Relaxed structures from a DFT study of C on O's site in MgO (Fm-3m)

They can include metastable forms and reference structures, such as a clean host or a free molecule. Learned potentials proposed many of the starting structures, and made any amorphous part.

A periodic cell (CMg80O79, net moment 2 μB), relaxed in HSE06:
160
Lattice="4.2019 8.4039 -8.4039 8.4039 8.4039 4.2019 8.4039 -8.4039 4.2019" pbc="T T T"
Mg 4.189 6.292 -6.292
O 6.294 6.262 -6.261
Mg 6.267 8.371 -6.227
O 8.408 2.102 -4.204
Mg 10.502 2.105 -4.202
Mg 4.201 4.202 -4.202
O 6.306 4.193 -4.193
Mg 8.406 4.204 -4.203
O 10.505 4.203 -4.203
O 4.195 6.3 -4.193
Mg 6.3 6.287 -4.187
O 8.404 6.304 -4.199
Mg 10.502 6.303 -4.203
O 6.296 8.399 -4.187
Mg 8.404 8.403 -4.199
O 10.502 8.404 -4.202
Mg 12.604 8.404 -4.202
O 8.397 10.5 -4.204
Mg 10.497 10.502 -4.204
O 12.603 10.501 -4.202
O 10.491 12.594 -4.203
Mg 12.588 12.59 -4.2
O 12.562 14.664 -4.194
O 8.403 0 -2.101
Mg 10.488 -0.002 -2.085
O 12.562 -0.008 -2.058
O 2.109 2.143 -2.143
Mg 4.214 2.112 -2.112
O 6.315 2.106 -2.105
Mg 8.407 2.106 -2.103
O 10.502 2.103 -2.101
Mg 12.609 2.094 -2.106
O 14.705 2.099 -2.104
O 4.207 4.212 -2.105
Mg 6.309 4.204 -2.1
O 8.409 4.206 -2.101
Mg 10.507 4.202 -2.102
O 12.607 4.202 -2.104
Mg 14.706 4.206 -2.099
O 6.305 6.304 -2.097
Mg 8.407 6.304 -2.1
O 10.507 6.304 -2.102
Mg 12.606 6.302 -2.103
O 14.706 6.303 -2.103
O 8.403 8.404 -2.101
Mg 10.505 8.405 -2.104
O 12.608 8.404 -2.105
Mg 14.711 8.404 -2.105
Mg 8.4 10.504 -2.102
O 10.501 10.504 -2.105
Mg 12.605 10.504 -2.103
O 14.709 10.502 -2.102
Mg 10.498 12.605 -2.102
O 12.599 12.597 -2.098
Mg 14.705 12.591 -2.085
Mg 6.305 -2.104 0
O 8.399 -2.101 0.002
Mg 10.498 -2.1 0
C 2.1 0 0
Mg 4.277 0.034 -0.034
O 6.317 0.005 -0.004
Mg 8.402 0.002 0.004
O 10.491 0.001 0.012
Mg 12.587 -0.002 0.016
O 4.244 2.144 -0.008
Mg 6.319 2.119 -0.002
O 8.407 2.105 0
Mg 10.505 2.103 0
O 12.604 2.102 0.004
Mg 14.703 2.103 0.004
Mg 2.134 2.178 -0.034
Mg 4.219 4.218 -0.002
O 6.316 4.215 0.001
Mg 8.409 4.209 0.002
O 10.507 4.204 0
Mg 12.605 4.202 0
O 14.704 4.201 -0.001
Mg 16.802 4.196 -0.002
Mg 6.309 6.307 0.002
O 8.41 6.308 0.001
Mg 10.508 6.301 -0.004
O 12.606 6.302 -0.004
Mg 14.706 6.302 -0.001
O 16.803 6.299 -0.001
Mg 18.892 6.286 0.001
Mg 8.403 8.406 -0.004
O 10.511 8.409 -0.016
Mg 12.624 8.406 -0.016
O 14.719 8.404 -0.012
Mg 16.808 8.403 -0.004
O 18.894 8.4 0.003
Mg 20.934 8.37 0.034
Mg 10.506 10.521 -0.016
O 12.612 10.509 -0.01
Mg 14.712 10.505 -0.001
Mg 10.54 8.438 2.025
Mg 6.302 -4.202 2.101
O 8.401 -4.198 2.101
Mg 10.505 -4.186 2.085
Mg 4.193 -2.096 2.096
O 6.3 -2.099 2.1
Mg 8.4 -2.1 2.101
O 10.501 -2.097 2.101
Mg 12.605 -2.099 2.102
O 4.198 0 2.099
Mg 6.304 0.001 2.105
O 8.4 0.001 2.104
Mg 10.499 0.001 2.105
O 12.602 0.001 2.105
Mg 14.705 0 2.104
Mg 4.195 2.096 2.092
O 6.304 2.1 2.101
Mg 8.404 2.101 2.102
O 10.504 2.101 2.103
Mg 12.605 2.102 2.103
O 14.704 2.101 2.102
Mg 6.302 4.202 2.101
O 8.405 4.2 2.102
Mg 10.505 4.199 2.099
O 12.604 4.203 2.103
Mg 14.704 4.203 2.101
O 16.802 4.199 2.1
O 6.3 6.304 2.101
Mg 8.409 6.308 2.11
O 10.506 6.305 2.103
Mg 12.601 6.311 2.106
O 14.708 6.302 2.101
Mg 16.803 6.299 2.102
O 18.895 6.299 2.104
O 8.407 8.404 2.103
O 12.649 8.412 2.058
Mg 14.722 8.406 2.085
O 8.405 -6.304 4.202
Mg 8.4 -4.197 4.2
O 10.508 -4.186 4.197
O 8.402 -2.099 4.201
Mg 10.504 -2.097 4.201
O 12.608 -2.097 4.201
O 10.504 0 4.202
Mg 12.606 0.001 4.201
O 14.708 0.001 4.202
Mg 10.504 2.098 4.203
O 12.607 2.1 4.202
Mg 14.708 2.101 4.203
O 16.806 2.101 4.199
O 10.5 4.187 4.207
Mg 12.609 4.198 4.203
O 14.705 4.201 4.202
Mg 16.804 4.201 4.202
O 18.905 4.211 4.192
Mg 10.471 6.227 4.235
O 12.603 6.305 4.202
O 12.603 -4.199 6.302
Mg 12.605 -2.101 6.302
O 12.608 0 6.299
Mg 14.705 0 6.299
Mg 12.609 2.1 6.302
O 14.709 2.099 6.304
Mg 16.815 2.097 6.307
O 12.607 4.199 6.302

A periodic cell (CMg80O79, charge -1, net moment 1 μB), relaxed in HSE06:
160
Lattice="4.2019 8.4039 -8.4039 8.4039 8.4039 4.2019 8.4039 -8.4039 4.2019" pbc="T T T"
Mg 4.192 8.371 -8.373
Mg 4.202 6.308 -6.307
O 6.296 6.273 -6.273
Mg 6.27 8.436 -6.294
O 8.434 8.409 -6.27
O 8.407 2.102 -4.206
Mg 10.508 2.101 -4.203
O 12.576 2.13 -4.198
Mg 4.201 4.202 -4.202
O 6.304 4.197 -4.198
Mg 8.402 4.207 -4.208
O 10.498 4.21 -4.204
O 4.194 6.299 -4.193
Mg 6.299 6.304 -4.206
O 8.403 6.304 -4.198
Mg 10.5 6.304 -4.205
O 6.296 8.409 -4.193
Mg 8.401 8.406 -4.204
O 10.511 8.404 -4.192
Mg 12.603 8.404 -4.2
O 8.406 10.506 -4.19
Mg 10.499 10.502 -4.2
O 12.605 10.501 -4.199
O 10.488 12.589 -4.199
Mg 12.592 12.597 -4.202
O 12.537 14.639 -4.202
O 8.403 0 -2.101
Mg 10.493 -0.001 -2.09
O 2.106 2.131 -2.131
Mg 4.201 2.097 -2.097
O 6.318 2.108 -2.109
Mg 8.405 2.105 -2.105
O 10.493 2.104 -2.101
Mg 12.609 2.096 -2.104
O 4.206 4.212 -2.106
Mg 6.304 4.203 -2.104
O 8.404 4.205 -2.106
Mg 10.505 4.199 -2.106
O 12.6 4.211 -2.1
Mg 14.708 4.211 -2.09
O 16.813 4.214 -2.095
O 6.301 6.306 -2.105
Mg 8.402 6.304 -2.105
O 10.505 6.303 -2.105
Mg 12.606 6.301 -2.102
O 14.71 6.306 -2.103
O 8.403 8.404 -2.101
Mg 10.505 8.403 -2.099
O 12.611 8.404 -2.104
Mg 14.713 8.405 -2.104
Mg 8.405 10.505 -2.098
O 10.506 10.502 -2.098
Mg 12.606 10.507 -2.099
O 14.709 10.505 -2.104
Mg 10.503 12.605 -2.098
O 12.6 12.597 -2.096
Mg 14.704 12.61 -2.102
O 12.535 0 -2.033
O 14.706 2.169 -2.033
O 10.502 -4.197 -0.004
Mg 6.299 -2.1 0.001
O 8.4 -2.101 0.004
Mg 10.501 -2.102 0.001
C 2.1 0 0
Mg 4.21 0.033 -0.031
O 6.311 0.005 -0.002
Mg 8.397 0.001 0.004
O 10.483 0 0.018
Mg 12.591 0.001 0.009
Mg 2.134 2.11 0.032
Mg 6.312 2.114 -0.001
O 8.403 2.102 -0.001
Mg 10.502 2.1 -0.003
O 12.597 2.106 0.013
Mg 14.704 2.112 0.01
O 4.27 2.169 0
Mg 4.214 4.212 0
O 6.318 4.219 -0.004
Mg 8.406 4.206 -0.002
O 10.502 4.187 -0.017
Mg 12.605 4.202 0
O 14.708 4.218 0.016
Mg 16.805 4.198 0.002
Mg 6.308 6.307 -0.002
O 8.401 6.302 -0.013
Mg 10.506 6.292 -0.011
O 12.614 6.298 -0.013
Mg 14.708 6.305 0.003
O 16.808 6.303 0
Mg 18.899 6.29 0.001
Mg 8.405 8.403 0.002
O 10.511 8.4 -0.01
Mg 12.619 8.403 -0.009
O 14.727 8.405 -0.019
Mg 16.813 8.404 -0.004
O 18.9 8.399 0.002
Mg 10.507 10.504 0.004
O 12.613 10.509 -0.009
Mg 14.71 10.507 -0.001
O 10.505 6.236 2.033
O 12.675 8.405 2.033
Mg 6.302 -4.202 2.101
O 8.402 -4.198 2.101
Mg 10.506 -4.205 2.101
Mg 4.184 -2.083 2.084
O 6.306 -2.101 2.104
Mg 8.4 -2.103 2.102
O 10.501 -2.1 2.104
Mg 12.605 -2.102 2.098
Mg 6.297 0.002 2.103
O 8.399 0 2.107
Mg 10.498 0 2.104
O 12.599 0.001 2.103
Mg 14.705 0.001 2.098
Mg 4.197 2.098 2.097
O 6.31 2.104 2.108
Mg 8.4 2.101 2.102
O 10.5 2.098 2.103
Mg 12.604 2.104 2.102
O 14.706 2.101 2.105
Mg 6.302 4.202 2.101
O 8.397 4.19 2.095
Mg 10.503 4.194 2.089
O 12.61 4.194 2.099
Mg 14.706 4.206 2.106
O 16.806 4.199 2.106
O 6.295 6.301 2.094
Mg 8.408 6.306 2.104
Mg 12.601 6.308 2.104
O 14.717 6.301 2.1
Mg 16.806 6.299 2.104
O 18.893 6.296 2.109
O 8.373 8.4 2.068
Mg 10.536 8.372 2.092
Mg 14.717 8.406 2.09
Mg 8.403 -4.205 4.202
O 10.509 -4.193 4.206
O 8.404 -2.1 4.203
Mg 10.505 -2.104 4.202
O 12.606 -2.097 4.198
O 10.504 0 4.202
Mg 12.607 0.001 4.199
O 14.699 0.001 4.191
Mg 10.503 2.104 4.202
O 12.604 2.1 4.201
Mg 14.711 2.1 4.205
O 16.808 2.1 4.198
O 10.499 4.193 4.198
Mg 12.605 4.206 4.201
O 14.713 4.195 4.203
Mg 16.808 4.197 4.207
Mg 10.471 6.294 4.17
O 12.635 6.274 4.198
Mg 12.609 -2.101 6.302
O 12.609 0.001 6.296
Mg 14.711 -0.001 6.301
Mg 12.608 2.104 6.301
O 14.703 2.102 6.3
Mg 16.824 2.084 6.319
O 12.606 4.199 6.303

A periodic cell (CMg80O79, charge -2), relaxed in HSE06:
160
Lattice="4.2019 8.4039 -8.4039 8.4039 8.4039 4.2019 8.4039 -8.4039 4.2019" pbc="T T T"
Mg 4.202 6.303 -6.299
O 6.308 6.289 -6.296
Mg 6.286 8.42 -6.317
O 8.418 8.399 -6.292
Mg 8.403 10.505 -6.296
O 8.418 12.611 -6.292
O 8.391 2.101 -4.205
Mg 10.551 2.101 -4.203
Mg 4.202 4.2 -4.196
O 6.304 4.201 -4.204
Mg 8.402 4.206 -4.204
O 10.425 4.281 -4.203
O 4.204 6.285 -4.184
Mg 6.3 6.308 -4.204
O 8.386 6.322 -4.199
Mg 10.5 6.304 -4.202
O 6.307 8.4 -4.184
Mg 8.398 8.406 -4.201
O 10.507 8.408 -4.197
O 8.424 10.505 -4.176
Mg 10.504 10.505 -4.195
O 10.507 12.602 -4.197
O 2.183 2.101 -2.18
O 8.386 -0.004 -2.096
Mg 10.519 0.016 -2.117
Mg 4.205 2.101 -2.101
O 6.303 2.101 -2.101
Mg 8.4 2.101 -2.1
Mg 12.604 2.101 -2.147
O 4.219 4.206 -2.105
Mg 6.302 4.205 -2.101
O 8.386 4.206 -2.096
Mg 10.519 4.186 -2.117
Mg 14.69 4.186 -2.115
O 6.303 6.303 -2.101
Mg 8.405 6.298 -2.104
O 10.498 6.317 -2.095
Mg 12.605 6.304 -2.097
O 14.712 6.317 -2.094
Mg 6.302 8.402 -2.101
O 8.406 8.405 -2.099
Mg 10.506 8.401 -2.097
O 12.61 8.408 -2.104
Mg 14.71 8.401 -2.102
Mg 8.407 10.505 -2.093
O 10.514 10.505 -2.1
Mg 12.612 10.505 -2.101
O 14.707 10.505 -2.111
Mg 10.506 12.609 -2.097
O 12.61 12.602 -2.104
Mg 14.71 12.609 -2.102
O 12.604 -0.079 -2.021
O 10.422 2.101 -2.022
O 14.785 2.101 -2.019
O 12.604 4.281 -2.021
Mg 6.306 -2.106 0.002
O 8.401 -2.082 -0.018
Mg 10.504 -2.101 0
O 2.18 -0.079 0.001
Mg 4.203 -0.003 0.002
O 6.301 0.001 0.002
Mg 8.403 0.002 -0.006
O 10.494 -0.005 0.014
Mg 12.603 -0.003 0.002
Mg 2.054 2.101 0.001
O 4.214 2.101 0.004
Mg 6.295 2.101 0.003
O 8.378 2.101 0.021
Mg 10.498 2.101 0
O 12.602 2.101 0.012
Mg 14.707 2.101 0.004
Mg 4.203 4.206 0.002
O 6.301 4.201 0.002
Mg 8.403 4.2 -0.006
O 10.494 4.207 0.014
Mg 12.603 4.206 0.002
O 14.711 4.206 0.018
Mg 16.801 4.2 0
Mg 6.305 6.308 0.002
O 8.401 6.285 -0.018
Mg 10.504 6.303 0
O 12.608 6.322 0.018
Mg 14.703 6.298 -0.002
O 16.79 6.285 0.003
Mg 18.904 6.303 0
O 18.828 8.325 -0.001
Mg 8.406 8.401 -0.001
O 10.515 8.399 -0.014
Mg 12.606 8.406 0.006
O 14.708 8.405 -0.002
Mg 16.806 8.401 -0.002
Mg 10.511 10.505 0.001
O 12.631 10.505 -0.021
Mg 14.714 10.505 -0.003
O 10.515 12.611 -0.014
O 8.404 -4.123 2.021
O 8.404 8.325 2.021
Mg 6.319 -4.218 2.116
Mg 10.49 -4.218 2.117
Mg 4.202 -2.101 2.101
O 6.297 -2.087 2.095
Mg 8.403 -2.1 2.097
O 10.511 -2.086 2.096
Mg 12.603 -2.106 2.104
Mg 6.299 -0.003 2.102
O 8.399 0.004 2.104
Mg 10.503 -0.003 2.098
O 12.603 0.001 2.1
O 6.302 2.101 2.111
Mg 8.397 2.101 2.101
O 10.495 2.101 2.1
Mg 12.602 2.101 2.094
O 14.706 2.101 2.101
Mg 6.299 4.205 2.102
O 8.399 4.199 2.104
Mg 10.503 4.205 2.098
O 12.603 4.201 2.1
Mg 14.706 4.205 2.101
O 16.81 4.201 2.103
O 6.297 6.289 2.095
Mg 8.403 6.303 2.097
O 10.511 6.289 2.096
Mg 12.603 6.308 2.104
O 14.706 6.303 2.101
Mg 16.809 6.308 2.098
O 18.902 6.289 2.107
Mg 10.49 8.42 2.117
O 12.623 8.4 2.097
Mg 14.706 8.401 2.101
Mg 8.403 -8.357 4.202
C 8.403 -6.303 4.202
Mg 8.403 -4.249 4.202
O 10.584 -4.123 4.203
O 8.403 -2.089 4.202
Mg 10.508 -2.1 4.202
O 12.623 -2.082 4.2
Mg 8.403 -0.006 4.202
O 10.502 0.004 4.198
Mg 12.611 0.002 4.202
O 14.702 -0.004 4.184
O 8.403 2.101 4.202
Mg 10.505 2.101 4.196
O 12.585 2.101 4.177
Mg 14.706 2.101 4.198
O 16.811 2.101 4.19
Mg 8.403 4.209 4.202
O 10.502 4.199 4.198
Mg 12.611 4.2 4.202
O 14.702 4.206 4.184
Mg 16.809 4.206 4.201
O 8.403 6.291 4.202
Mg 10.508 6.303 4.202
O 12.623 6.285 4.2
O 14.628 2.101 6.221
Mg 12.605 -2.101 6.303
O 12.591 -0.005 6.293
Mg 14.723 0.016 6.318
Mg 12.606 2.101 6.297
Mg 16.808 2.101 6.35
O 12.591 4.207 6.293

A periodic cell (CMg80O79, net moment 2 μB), relaxed in DD-r2SCAN (33.3% exact exchange):
160
Lattice="4.1658 8.3316 -8.3316 8.3316 8.3316 4.1658 8.3316 -8.3316 4.1658" pbc="T T T"
Mg 8.323 6.253 -6.252
Mg 4.153 6.238 -6.237
O 6.239 6.208 -6.206
Mg 6.213 8.299 -6.169
O 8.327 8.332 -6.249
O 8.334 2.084 -4.167
Mg 10.411 2.087 -4.165
Mg 4.165 4.166 -4.165
O 6.25 4.157 -4.155
Mg 8.333 4.167 -4.165
O 10.414 4.167 -4.165
Mg 12.493 4.17 -4.166
O 4.159 6.246 -4.155
O 8.331 6.249 -4.162
Mg 10.411 6.249 -4.166
O 12.495 6.25 -4.165
Mg 8.331 8.33 -4.161
O 10.412 8.331 -4.164
Mg 12.495 8.331 -4.164
O 8.324 10.41 -4.166
Mg 10.407 10.411 -4.167
O 12.494 10.41 -4.164
O 10.4 12.485 -4.165
Mg 12.479 12.481 -4.163
O 12.454 14.538 -4.157
Mg 6.246 6.233 -4.149
O 6.241 8.327 -4.148
O 8.33 0 -2.082
Mg 10.397 -0.002 -2.066
O 2.09 2.124 -2.123
Mg 4.177 2.094 -2.092
O 6.26 2.088 -2.085
Mg 8.334 2.087 -2.083
O 10.412 2.085 -2.082
Mg 12.5 2.076 -2.086
O 14.578 2.081 -2.084
O 4.17 4.175 -2.085
Mg 6.254 4.167 -2.08
O 8.336 4.169 -2.081
Mg 10.416 4.166 -2.082
O 12.498 4.165 -2.084
Mg 14.579 4.169 -2.08
O 16.66 4.168 -2.083
O 6.25 6.25 -2.078
Mg 8.334 6.25 -2.081
O 10.415 6.249 -2.083
Mg 12.497 6.248 -2.084
O 14.579 6.249 -2.084
Mg 16.661 6.249 -2.083
O 8.33 8.332 -2.082
Mg 10.414 8.332 -2.086
O 12.499 8.331 -2.086
Mg 14.584 8.331 -2.086
Mg 8.327 10.414 -2.083
O 10.41 10.414 -2.086
Mg 12.496 10.413 -2.084
O 14.582 10.411 -2.082
Mg 10.407 12.496 -2.084
O 12.49 12.488 -2.079
Mg 14.578 12.482 -2.066
O 12.454 -0.007 -2.04
Mg 6.25 -2.087 0.001
O 8.326 -2.083 0.003
Mg 10.408 -2.082 0.001
C 2.082 0 0.001
Mg 4.242 0.034 -0.032
O 6.263 0.005 -0.002
Mg 8.33 0.002 0.005
O 10.401 0.001 0.013
Mg 12.478 -0.002 0.017
O 4.207 2.125 -0.007
Mg 6.264 2.101 -0.001
O 8.335 2.087 0.002
Mg 10.414 2.085 0.001
O 12.495 2.084 0.005
Mg 14.576 2.085 0.005
Mg 2.115 2.161 -0.032
Mg 4.182 4.182 -0.001
O 6.261 4.178 0.002
Mg 8.336 4.172 0.003
O 10.416 4.167 0.001
Mg 12.496 4.166 0.001
O 14.577 4.165 0.001
Mg 16.656 4.16 -0.001
Mg 10.417 6.247 -0.003
O 12.497 6.248 -0.003
Mg 14.579 6.247 0
O 16.658 6.245 0
Mg 18.728 6.231 0.002
Mg 6.254 6.252 0.003
O 8.337 6.254 0.002
Mg 8.329 8.333 -0.002
O 10.42 8.337 -0.016
Mg 12.514 8.334 -0.015
O 14.592 8.331 -0.01
Mg 16.663 8.33 -0.003
O 18.73 8.327 0.004
Mg 20.75 8.298 0.034
Mg 10.415 10.431 -0.015
O 12.502 10.418 -0.008
Mg 14.585 10.414 0.001
O 12.539 8.34 2.042
Mg 10.447 8.365 2.006
O 4.167 -4.169 2.084
Mg 6.247 -4.166 2.084
O 8.328 -4.162 2.084
Mg 10.415 -4.15 2.068
O 6.245 -2.081 2.083
Mg 8.327 -2.082 2.084
O 10.411 -2.079 2.084
Mg 12.496 -2.081 2.086
Mg 6.249 0.001 2.088
O 8.328 0.001 2.087
Mg 10.409 0.001 2.088
O 12.493 0.001 2.088
Mg 14.578 0 2.088
Mg 4.159 2.078 2.075
O 6.249 2.082 2.084
Mg 8.331 2.083 2.085
O 10.413 2.083 2.086
Mg 12.495 2.084 2.086
O 14.577 2.083 2.085
Mg 6.247 4.166 2.084
O 8.332 4.164 2.085
Mg 10.413 4.163 2.082
O 12.495 4.167 2.086
Mg 14.576 4.166 2.084
O 16.657 4.163 2.083
O 6.245 6.25 2.084
O 14.581 6.248 2.084
Mg 16.658 6.245 2.085
O 18.733 6.245 2.087
Mg 8.336 6.254 2.092
O 10.415 6.251 2.086
Mg 12.492 6.256 2.088
O 8.333 8.332 2.086
Mg 14.595 8.334 2.068
O 8.332 -6.25 4.166
O 10.417 -4.149 4.162
Mg 10.413 -2.079 4.166
O 12.499 -2.078 4.167
O 10.413 0 4.167
Mg 12.497 0.001 4.166
O 14.581 0.001 4.166
Mg 10.413 2.079 4.168
O 12.498 2.082 4.167
Mg 14.581 2.083 4.168
O 16.661 2.083 4.164
O 10.409 4.149 4.172
Mg 12.5 4.162 4.168
O 14.579 4.165 4.167
Mg 16.659 4.165 4.167
O 18.742 4.175 4.157
Mg 10.38 6.171 4.2
O 12.494 6.25 4.167
O 12.499 0 6.246
Mg 14.577 -0.001 6.246
Mg 12.499 2.082 6.249
O 14.581 2.081 6.251
Mg 16.67 2.079 6.254

A periodic cell (CMg80O79, charge -1, net moment 1 μB), relaxed in DD-r2SCAN (33.3% exact exchange):
160
Lattice="4.1658 8.3316 -8.3316 8.3316 8.3316 4.1658 8.3316 -8.3316 4.1658" pbc="T T T"
Mg 4.153 8.3 -8.3
Mg 4.166 6.253 -6.252
O 6.242 6.219 -6.218
O 8.36 8.336 -6.216
Mg 6.216 8.363 -6.236
O 8.334 2.084 -4.169
Mg 10.417 2.083 -4.166
O 12.466 2.113 -4.161
Mg 4.165 4.166 -4.165
O 6.249 4.161 -4.161
Mg 8.329 4.171 -4.17
O 10.407 4.173 -4.166
Mg 12.496 4.163 -4.164
O 4.158 6.245 -4.156
Mg 6.244 6.249 -4.169
O 8.33 6.25 -4.161
Mg 10.409 6.25 -4.168
O 12.497 6.25 -4.164
O 6.241 8.336 -4.154
Mg 8.329 8.333 -4.166
O 10.42 8.331 -4.155
Mg 12.495 8.331 -4.163
O 8.333 10.416 -4.153
Mg 10.408 10.411 -4.163
O 12.496 10.41 -4.162
O 10.398 12.481 -4.162
Mg 12.483 12.488 -4.165
O 12.429 14.513 -4.165
O 8.33 0 -2.082
Mg 10.402 -0.001 -2.071
O 2.087 2.113 -2.112
Mg 4.164 2.079 -2.078
O 6.262 2.09 -2.089
Mg 8.332 2.087 -2.085
O 10.403 2.086 -2.081
Mg 12.5 2.078 -2.085
O 4.17 4.175 -2.087
Mg 6.249 4.167 -2.084
O 8.331 4.169 -2.086
Mg 10.414 4.163 -2.087
O 12.492 4.174 -2.081
Mg 14.581 4.175 -2.07
O 16.668 4.178 -2.076
Mg 8.329 6.25 -2.085
O 10.414 6.249 -2.086
Mg 12.497 6.247 -2.083
O 6.246 6.252 -2.085
O 14.583 6.252 -2.084
O 8.331 8.332 -2.082
Mg 10.414 8.331 -2.08
O 12.502 8.331 -2.085
Mg 14.585 8.332 -2.085
Mg 8.332 10.414 -2.079
O 10.415 10.412 -2.079
Mg 12.497 10.416 -2.08
O 14.582 10.414 -2.085
Mg 10.412 12.497 -2.08
O 12.491 12.488 -2.077
Mg 14.577 12.501 -2.082
O 12.428 0 -2.015
O 14.579 2.15 -2.015
O 10.412 -4.161 -0.003
Mg 6.244 -2.083 0.002
O 8.327 -2.084 0.005
Mg 10.41 -2.084 0.002
C 2.082 0 0.001
Mg 4.176 0.032 -0.029
O 6.257 0.005 -0.001
Mg 8.325 0 0.005
O 10.393 -0.001 0.019
Mg 12.482 0.001 0.01
Mg 2.113 2.094 0.032
Mg 6.257 2.096 0
O 8.33 2.084 0.001
Mg 10.411 2.081 -0.002
O 12.488 2.088 0.014
Mg 14.577 2.094 0.012
O 4.232 2.15 0.001
Mg 4.177 4.176 0.001
O 6.263 4.183 -0.002
Mg 8.333 4.17 -0.001
O 10.412 4.151 -0.015
Mg 12.496 4.166 0.001
O 14.581 4.181 0.017
Mg 16.66 4.162 0.003
O 8.328 6.248 -0.011
Mg 10.415 6.238 -0.01
O 12.504 6.244 -0.012
O 16.662 6.248 0.001
Mg 18.735 6.236 0.002
Mg 6.253 6.252 -0.001
Mg 14.581 6.251 0.004
Mg 8.332 8.33 0.003
O 10.42 8.328 -0.009
Mg 12.51 8.331 -0.008
O 14.6 8.333 -0.017
Mg 16.668 8.332 -0.003
O 18.736 8.327 0.003
Mg 10.417 10.414 0.005
O 12.503 10.419 -0.008
Mg 14.582 10.416 0
O 10.414 6.182 2.017
O 12.565 8.332 2.017
Mg 6.248 -4.166 2.084
O 8.33 -4.162 2.084
Mg 10.415 -4.169 2.084
Mg 4.148 -2.066 2.068
O 6.251 -2.083 2.087
Mg 8.327 -2.085 2.085
O 10.411 -2.082 2.087
Mg 12.496 -2.084 2.082
Mg 6.243 0.002 2.086
O 8.327 0 2.09
Mg 10.407 0 2.087
O 12.491 0.001 2.087
Mg 14.578 0.001 2.082
Mg 4.159 2.08 2.08
O 6.255 2.085 2.09
Mg 8.327 2.083 2.085
O 10.41 2.08 2.086
Mg 12.495 2.085 2.085
O 14.579 2.083 2.088
Mg 6.248 4.166 2.084
O 8.325 4.154 2.078
Mg 10.412 4.157 2.072
O 12.501 4.158 2.082
Mg 14.579 4.169 2.089
O 16.661 4.163 2.088
O 6.24 6.247 2.077
O 14.59 6.246 2.083
Mg 16.661 6.245 2.087
O 18.73 6.242 2.091
Mg 8.336 6.252 2.088
Mg 12.492 6.254 2.087
O 8.301 8.327 2.052
Mg 10.445 8.301 2.072
Mg 14.59 8.333 2.073
Mg 10.382 6.238 4.136
O 10.418 -4.156 4.17
Mg 10.414 -2.085 4.167
O 12.497 -2.078 4.164
O 10.413 0 4.167
Mg 12.498 0.001 4.165
O 14.573 0.001 4.157
Mg 10.413 2.086 4.167
O 12.495 2.082 4.166
Mg 14.584 2.082 4.17
O 16.663 2.082 4.163
O 10.409 4.156 4.163
Mg 12.497 4.169 4.166
O 14.586 4.159 4.168
Mg 16.663 4.161 4.172
O 12.526 6.219 4.163
Mg 12.5 -2.083 6.249
O 12.5 0.001 6.244
Mg 14.584 -0.001 6.248
Mg 12.499 2.085 6.248
O 14.576 2.084 6.247
O 12.497 4.162 6.25
Mg 16.679 2.067 6.266
